Relaxed structures from a DFT study of interstitial H next to interstitial H in SiO2 (P3221)

They can include metastable forms and reference structures, such as a clean host or a free molecule. Learned potentials proposed many of the starting structures, and made any amorphous part.

A periodic cell (H2O96Si48), relaxed in HSE06:
146
Lattice="-12.4556 4.3147 0 -2.4911 -12.9442 0 7.4733 4.3147 10.9336" pbc="T T T"
Si -6.154 -10.683 0.047
Si -8.645 -6.375 0.006
Si -13.598 -6.319 0.038
Si -11.151 -2.089 0.009
Si -6.155 -2.068 0.001
Si -8.634 2.227 0.006
O -12.234 2.53 0.647
O -7.228 -6.096 0.716
O -2.256 -6.141 0.68
O -12.18 -5.991 0.731
O -9.729 -1.827 0.714
O -4.735 -1.806 0.71
O -7.231 2.479 0.749
O -4.744 -10.391 0.773
O -4.747 -6.856 1.11
O -9.719 -6.835 1.117
O -12.226 -2.532 1.128
O -7.228 -2.517 1.117
O -2.247 -2.526 1.118
O -9.748 1.792 1.087
O -2.188 -11.021 1.211
O -4.732 1.813 1.165
Si -6.16 -6.569 1.828
Si -1.201 -6.578 1.816
Si -11.135 -6.546 1.828
Si -8.649 -2.262 1.828
Si -3.663 -2.25 1.828
Si -11.175 2.067 1.776
Si -3.649 -10.844 1.872
Si -6.156 2.059 1.871
O -11.666 -7.917 2.486
O -6.667 -7.918 2.544
O -1.694 -7.926 2.545
O 0.783 -3.606 2.484
O -1.606 0.699 2.53
O -9.115 -3.621 2.554
O -4.142 -3.602 2.557
O -6.612 0.693 2.589
O -6.004 -5.412 2.939
O -1.087 -5.399 2.911
O -8.523 -1.086 2.923
O -3.516 -1.073 2.919
O 1.416 -1.09 2.89
O -3.58 -9.705 3.01
O -10.971 -5.437 2.983
O -6.047 3.237 2.969
Si -0.144 -4.297 3.608
Si -2.572 0.02 3.63
Si -10.105 4.326 3.603
Si -7.594 -8.604 3.67
Si -2.616 -8.605 3.682
Si -10.057 -4.307 3.669
Si -5.089 -4.301 3.657
Si -7.596 0.001 3.663
O -11.029 -3.207 4.333
O -6.049 -3.206 4.343
O -1.074 -3.194 4.32
O -8.547 1.111 4.337
O -3.509 1.14 4.308
O 1.401 1.106 4.306
O -8.519 -7.499 4.391
O -3.539 -7.497 4.395
O 0.792 -4.997 4.718
O -9.172 3.63 4.722
O -1.669 -9.31 4.78
O -9.129 -4.974 4.807
O -4.167 -4.98 4.793
O -6.703 -0.704 4.805
O -1.67 -0.677 4.77
O -4.159 3.644 4.776
Si 1.29 -6.35 5.431
Si 1.288 2.243 5.444
Si -8.678 2.276 5.443
Si -3.673 2.265 5.45
Si -8.655 -6.343 5.51
Si -3.677 -6.337 5.505
Si -6.201 -2.075 5.483
Si -1.201 -2.057 5.456
O -9.731 -1.75 6.103
O -7.25 2.542 6.144
O 2.724 2.469 6.13
O -7.235 -6.084 6.223
O -2.251 -6.071 6.203
O -4.783 -1.805 6.194
O 0.219 -1.819 6.174
O -2.268 2.524 6.19
O -4.764 1.76 6.523
O -4.739 -6.794 6.629
O 0.241 -6.809 6.568
O -7.273 -2.573 6.583
O -2.28 -2.527 6.556
O 2.72 -2.499 6.569
O 0.224 1.77 6.559
O -7.237 6.146 6.627
Si -8.711 -2.26 7.241
Si -6.175 2.048 7.242
Si -1.173 -6.562 7.297
Si -6.164 -6.546 7.336
Si -3.69 -2.265 7.285
Si 1.298 -2.263 7.285
Si -1.187 2.046 7.285
Si 3.766 2.057 7.285
O 3.168 -7.929 7.902
O -6.675 0.691 7.948
O -1.656 -7.935 7.985
O -4.16 -3.63 7.995
O 0.841 -3.63 8.003
O -1.676 0.689 7.996
O 3.308 0.686 7.996
O -4.148 5.025 8.026
O 3.901 -5.4 8.34
O -1.024 -5.43 8.433
O -3.539 -1.115 8.403
O 1.422 -1.101 8.397
O -6.001 3.189 8.364
O -1.024 3.199 8.399
O 3.808 3.24 8.382
O -6.035 -5.397 8.465
Si 2.31 -8.641 9.075
Si -5.046 -4.321 9.149
Si -0.085 -4.323 9.129
Si -7.597 -0.011 9.066
Si -2.602 -0.016 9.112
Si 2.373 -0.014 9.107
Si -5.082 4.277 9.106
Si -0.086 4.3 9.104
O -1.025 -3.224 9.833
O 3.92 -3.243 9.801
O -3.55 1.066 9.832
O 1.442 1.083 9.828
O -6.056 5.323 9.839
O -1.027 5.382 9.831
O 1.451 -7.544 9.883
O -5.914 -3.226 9.938
H 4.347 -7.527 10.024
H 3.98 -6.891 10.023
O 5.753 3.51 10.108
O -4.07 -5.036 10.208
O 0.851 -5.014 10.245
O -6.645 -0.712 10.164
O -1.656 -0.706 10.219
O 3.307 -0.723 10.213
O -4.144 3.582 10.216
O 0.855 3.609 10.215
Si 3.789 -2.086 10.918
Si 6.268 2.211 10.897

A periodic cell (H2O96Si48), relaxed in DD-r2SCAN (41.7% exact exchange):
146
Lattice="-12.2604 4.2471 0 -2.4521 -12.7414 0 7.3562 4.2471 10.7833" pbc="T T T"
Si -13.377 -6.189 0.028
Si -8.507 -6.246 0.002
Si -10.967 -2.03 0.005
Si -6.052 -2.009 0.003
Si -8.489 2.217 0.007
Si -6.056 -10.477 0.053
O -2.18 -6.034 0.64
O -12.009 2.483 0.607
O -4.639 -10.194 0.737
O -7.076 -6.001 0.667
O -11.957 -5.884 0.695
O -9.532 -1.798 0.663
O -4.615 -1.778 0.66
O -7.072 2.439 0.702
O -9.532 -6.728 1.133
O -4.632 -6.746 1.133
O -11.992 -2.494 1.144
O -7.07 -2.481 1.144
O -9.554 1.765 1.111
O -2.126 -10.862 1.202
O -2.171 -2.513 1.151
O -4.616 1.783 1.192
Si -3.586 -10.694 1.837
Si -10.958 -6.465 1.803
Si -6.061 -6.492 1.802
Si -1.172 -6.497 1.792
Si -8.506 -2.255 1.803
Si -3.602 -2.246 1.806
Si -10.994 2.008 1.754
Si -6.053 1.999 1.85
O -11.515 -7.836 2.409
O 0.752 -3.598 2.416
O -1.618 0.646 2.437
O -6.595 -7.842 2.465
O -1.692 -7.848 2.467
O -9.005 -3.614 2.476
O -4.124 -3.592 2.485
O -6.54 0.633 2.515
O -5.953 -5.376 2.944
O -1.092 -5.361 2.916
O -8.423 -1.119 2.926
O -3.49 -1.104 2.92
O 1.359 -1.114 2.889
O -3.534 -9.608 3.009
O -10.831 -5.399 2.986
O -5.985 3.14 2.973
Si -7.506 -8.474 3.62
Si -2.596 -8.475 3.63
Si -9.932 -4.245 3.619
Si -5.051 -4.242 3.613
Si -0.164 -4.235 3.563
Si -7.508 -0.008 3.616
Si -2.559 0.017 3.571
Si -9.979 4.256 3.551
O -10.89 -3.124 4.234
O -1.077 -3.106 4.227
O -8.44 1.126 4.245
O 1.351 1.127 4.212
O -3.476 1.157 4.21
O -8.411 -7.345 4.299
O -3.511 -7.347 4.291
O -5.993 -3.128 4.262
O 0.762 -4.88 4.697
O -1.653 -0.621 4.725
O -9.051 3.612 4.689
O -4.111 3.625 4.743
O -1.657 -9.12 4.753
O -9.01 -4.855 4.775
O -4.129 -4.868 4.761
O -6.62 -0.658 4.777
Si -8.505 -6.219 5.436
Si -3.607 -6.222 5.425
Si 1.281 -6.236 5.358
Si -6.092 -2.022 5.416
Si -1.158 -1.994 5.375
Si 1.286 2.232 5.368
Si -8.526 2.263 5.368
Si -3.596 2.251 5.371
O 0.275 -1.78 6.043
O -9.529 -1.744 5.98
O 2.736 2.431 6.001
O -7.084 2.507 6.015
O -7.071 -5.981 6.098
O -2.168 -5.981 6.072
O -4.655 -1.777 6.067
O -2.177 2.487 6.062
O 0.286 -6.707 6.519
O -2.184 -2.473 6.503
O 2.732 -2.458 6.522
O -4.636 1.732 6.471
O 0.276 1.745 6.511
O -4.616 -6.698 6.572
O -7.107 -2.522 6.551
O -7.073 6.054 6.58
Si -6.062 1.994 7.137
Si -6.051 -6.464 7.233
Si -1.144 -6.481 7.195
Si -3.61 -2.251 7.181
Si -8.562 -2.242 7.151
Si 1.296 -2.244 7.185
Si -1.151 1.992 7.185
Si 3.722 2.01 7.184
O -1.653 -7.85 7.843
O 3.115 -7.838 7.786
O -4.096 -3.622 7.837
O -6.594 0.641 7.794
O -1.672 0.635 7.844
O 0.801 -3.608 7.855
O 3.237 0.644 7.855
O -4.108 4.909 7.876
O -1.04 -5.377 8.348
O 3.791 -5.328 8.252
O -3.509 -1.139 8.327
O 1.379 -1.119 8.32
O -5.932 3.096 8.286
O -1.034 3.108 8.325
O 3.717 3.168 8.291
O -5.955 -5.347 8.38
Si -7.516 0.006 8.935
Si 2.24 -8.498 8.96
Si -4.979 -4.248 9.014
Si -0.122 -4.245 8.999
Si -2.591 -0.011 8.984
Si 2.306 -0.003 8.986
Si -5.032 4.213 8.98
Si -0.115 4.236 8.982
O -1.049 -3.119 9.647
O 3.83 -3.126 9.622
O -3.525 1.1 9.648
O 1.383 1.117 9.649
O 1.401 -7.366 9.711
O -5.825 -3.113 9.738
O -5.998 5.28 9.661
O -1.045 5.344 9.653
H 4.278 -7.416 9.888
H 3.917 -6.787 9.886
O 5.606 3.486 10.033
O -4.027 -4.907 10.11
O 0.792 -4.88 10.149
O 3.224 -0.652 10.124
O -6.581 -0.649 10.059
O -1.66 -0.64 10.122
O -4.105 3.577 10.117
O 0.81 3.603 10.123
Si 3.737 -2.018 10.772
Si 6.167 2.186 10.757

A periodic cell (H2O96Si48), relaxed in r2SCAN:
146
Lattice="-12.2978 4.2601 0 -2.4596 -12.7802 0 7.3787 4.2601 10.8319" pbc="T T T"
Si -8.53 -6.254 0
Si -13.414 -6.198 0.023
Si -10.993 -2.023 0.003
Si -6.065 -2.004 0.005
Si -8.51 2.234 0.007
Si -6.074 -10.494 0.054
O -7.073 -6.01 0.646
O -2.159 -6.039 0.622
O -9.531 -1.793 0.64
O -4.602 -1.775 0.64
O -12.022 2.497 0.594
O -4.636 -10.201 0.726
O -11.974 -5.891 0.681
O -7.065 2.457 0.678
O -9.556 1.761 1.143
O -2.114 -10.916 1.217
O -9.538 -6.759 1.158
O -4.619 -6.774 1.162
O -12 -2.51 1.17
O -7.064 -2.501 1.175
O -2.152 -2.541 1.185
O -4.605 1.774 1.221
Si -3.594 -10.738 1.842
Si -10.989 -6.497 1.812
Si -6.076 -6.523 1.81
Si -1.167 -6.527 1.8
Si -8.528 -2.274 1.811
Si -3.61 -2.268 1.816
Si -11.021 2.003 1.767
Si -6.068 1.993 1.857
O -11.556 -7.89 2.396
O 0.754 -3.641 2.409
O -1.635 0.62 2.42
O -6.621 -7.898 2.45
O -1.699 -7.902 2.453
O -9.043 -3.656 2.462
O -4.148 -3.636 2.471
O -6.568 0.604 2.501
O 1.339 -1.137 2.93
O -3.557 -9.662 3.045
O -10.889 -5.438 3.024
O -6.001 -5.414 2.983
O -1.116 -5.397 2.955
O -8.474 -1.144 2.964
O -3.525 -1.13 2.959
O -6.028 3.13 3.008
Si -7.541 -8.502 3.634
Si -2.612 -8.503 3.644
Si -9.978 -4.26 3.634
Si -5.084 -4.258 3.63
Si -0.174 -4.25 3.582
Si -7.545 -0.01 3.633
Si -2.581 0.016 3.586
Si -10.02 4.268 3.57
O -10.951 -3.12 4.23
O -1.1 -3.097 4.225
O -8.489 1.145 4.244
O 1.335 1.15 4.211
O -3.511 1.176 4.209
O -8.46 -7.351 4.293
O -3.544 -7.354 4.282
O -6.037 -3.122 4.263
O 0.761 -4.868 4.746
O -9.081 3.651 4.734
O -1.662 -9.117 4.798
O -4.147 -4.857 4.803
O -9.043 -4.842 4.817
O -6.643 -0.632 4.82
O -1.658 -0.593 4.765
O -4.127 3.663 4.785
Si -3.612 -6.235 5.445
Si 1.29 -6.25 5.384
Si -6.103 -2.018 5.442
Si -1.15 -1.987 5.398
Si -8.544 2.279 5.394
Si -3.599 2.268 5.395
Si 1.299 2.251 5.394
Si -8.525 -6.229 5.458
O -9.531 -1.751 5.982
O 0.31 -1.771 6.044
O -7.076 2.524 6.02
O 2.775 2.45 6.004
O -7.065 -5.989 6.098
O -2.148 -5.994 6.073
O -4.639 -1.773 6.07
O -2.152 2.507 6.064
O -4.618 1.73 6.527
O -4.604 -6.735 6.619
O 0.313 -6.741 6.575
O -7.099 -2.535 6.608
O -2.156 -2.486 6.557
O 2.771 -2.476 6.578
O 0.308 1.743 6.566
O -7.066 6.062 6.632
Si -1.144 -6.513 7.228
Si -8.581 -2.258 7.185
Si -3.61 -2.269 7.213
Si 1.308 -2.26 7.218
Si -6.072 1.991 7.171
Si -1.147 1.988 7.217
Si 3.741 2.007 7.216
Si -6.063 -6.495 7.261
O 3.13 -7.887 7.811
O -4.102 -3.668 7.843
O -6.613 0.615 7.808
O -1.665 -7.904 7.858
O 0.796 -3.647 7.866
O -1.682 0.607 7.853
O 3.243 0.62 7.869
O -4.127 4.895 7.885
O 3.772 -5.346 8.301
O 3.709 3.163 8.347
O -5.991 -5.381 8.434
O -1.07 -5.41 8.406
O -3.542 -1.163 8.388
O 1.362 -1.14 8.382
O -5.975 3.087 8.35
O -1.061 3.097 8.388
Si 2.235 -8.523 9.005
Si -4.999 -4.261 9.047
Si -0.14 -4.256 9.037
Si -7.553 0.013 8.973
Si -2.611 -0.01 9.023
Si 2.301 0 9.027
Si -5.06 4.227 9.021
Si -0.131 4.248 9.025
O 3.819 -3.108 9.64
O 1.381 -7.364 9.731
O -5.853 -3.094 9.742
O -1.08 -3.106 9.662
O -3.559 1.125 9.664
O 1.362 1.141 9.668
O -6.04 5.317 9.68
O -1.076 5.379 9.674
H 4.292 -7.435 9.929
H 3.926 -6.802 9.93
O -6.613 -0.619 10.128
O 5.605 3.521 10.118
O -4.045 -4.892 10.18
O 0.78 -4.862 10.219
O -1.67 -0.609 10.192
O 3.229 -0.618 10.198
O -4.122 3.621 10.186
O 0.804 3.644 10.196
Si 3.755 -2.008 10.823
Si 6.189 2.199 10.813
